Relaxed surfaces of MnAl (P4/mmm)

Miller indices refer to the conventional cell with roughly a = 2.7 Å, c = 3.6 Å. A slab's termination, or an adsorbate's site, needn't be the most stable one. Unless it was free, the lattice is the bulk crystal's, which may come from another functional.

A (101) slab (10 Al and 10 Mn atoms), relaxed in r2SCAN:
20
Lattice="2.7862 0 0 0 9.0693 0 0 0 23.073" pbc="T T F"
Al 1.393 0.534 7.027
Al 1.393 5.069 7.027
Mn 0 2.802 7.114
Mn 0 7.337 7.114
Mn 0 1.135 9.349
Al 1.393 3.415 9.326
Mn 0 5.67 9.349
Al 1.393 7.949 9.326
Al 1.393 1.666 11.537
Mn 0 3.933 11.537
Al 1.393 6.201 11.537
Mn 0 8.468 11.537
Mn 0 2.197 13.724
Al 1.393 4.452 13.747
Mn 0 6.732 13.724
Al 1.393 8.987 13.747
Mn 0 0.53 15.959
Al 1.393 2.798 16.046
Mn 0 5.064 15.959
Al 1.393 7.333 16.046

A (110) slab (12 Al and 12 Mn atoms), relaxed in r2SCAN:
24
Lattice="3.9403 0 0 0 7.1554 0 0 0 24.1308" pbc="T T F"
Mn 0 0 7.082
Al 1.97 1.789 7.128
Mn 0 3.578 7.082
Al 1.97 5.367 7.128
Mn 1.97 0 9.102
Al 0 1.789 9.095
Mn 1.97 3.578 9.102
Al 0 5.367 9.095
Mn 0 0 11.094
Al 1.97 1.789 11.077
Mn 0 3.578 11.094
Al 1.97 5.367 11.077
Mn 1.97 0 13.037
Mn 1.97 3.578 13.037
Al 0 1.789 13.054
Al 0 5.367 13.054
Mn 0 0 15.029
Al 1.97 1.789 15.036
Mn 0 3.578 15.029
Al 1.97 5.367 15.036
Mn 1.97 0 17.048
Al 0 1.789 17.003
Mn 1.97 3.578 17.048
Al 0 5.367 17.003

A (100) slab (8 Al and 8 Mn atoms), relaxed in r2SCAN:
16
Lattice="2.7862 0 0 0 7.1554 0 0 0 25.4249" pbc="T T F"
Mn 0 3.578 7.211
Al 1.393 1.679 8.463
Al 1.393 5.476 8.463
Mn 0 0 9.905
Mn 0 3.578 9.965
Al 1.393 1.768 11.31
Al 1.393 5.388 11.31
Mn 0 0 12.724
Mn 0 3.578 12.701
Al 1.393 1.809 14.115
Al 1.393 5.346 14.115
Mn 0 0 15.46
Mn 0 3.578 15.519
Al 1.393 1.898 16.961
Al 1.393 5.257 16.961
Mn 0 0 18.214

A (201) slab (16 Al and 16 Mn atoms), relaxed in r2SCAN:
32
Lattice="2.7862 0 0 0 15.3575 0 0 0 24.6654" pbc="T T F"
Al 1.393 13.275 7.153
Mn 0 11.074 7.733
Mn 0 3.441 7.864
Al 1.393 1.204 8.344
Al 1.393 8.817 8.293
Mn 0 6.595 8.916
Mn 0 14.426 9.04
Al 1.393 12.242 9.712
Al 1.393 4.527 9.841
Mn 0 10.011 10.338
Mn 0 2.326 10.442
Al 1.393 7.808 10.93
Al 1.393 0.158 11.016
Mn 0 13.353 11.681
Mn 0 5.7 11.76
Al 1.393 11.156 12.278
Al 1.393 3.492 12.389
Mn 0 8.948 12.906
Mn 0 1.295 12.985
Al 1.393 14.49 13.65
Al 1.393 6.84 13.736
Mn 0 12.322 14.224
Mn 0 4.637 14.328
Al 1.393 10.121 14.825
Al 1.393 2.407 14.954
Mn 0 0.223 15.626
Mn 0 8.053 15.75
Al 1.393 13.444 16.323
Al 1.393 5.831 16.373
Mn 0 11.207 16.802
Mn 0 3.574 16.933
Al 1.393 1.373 17.513
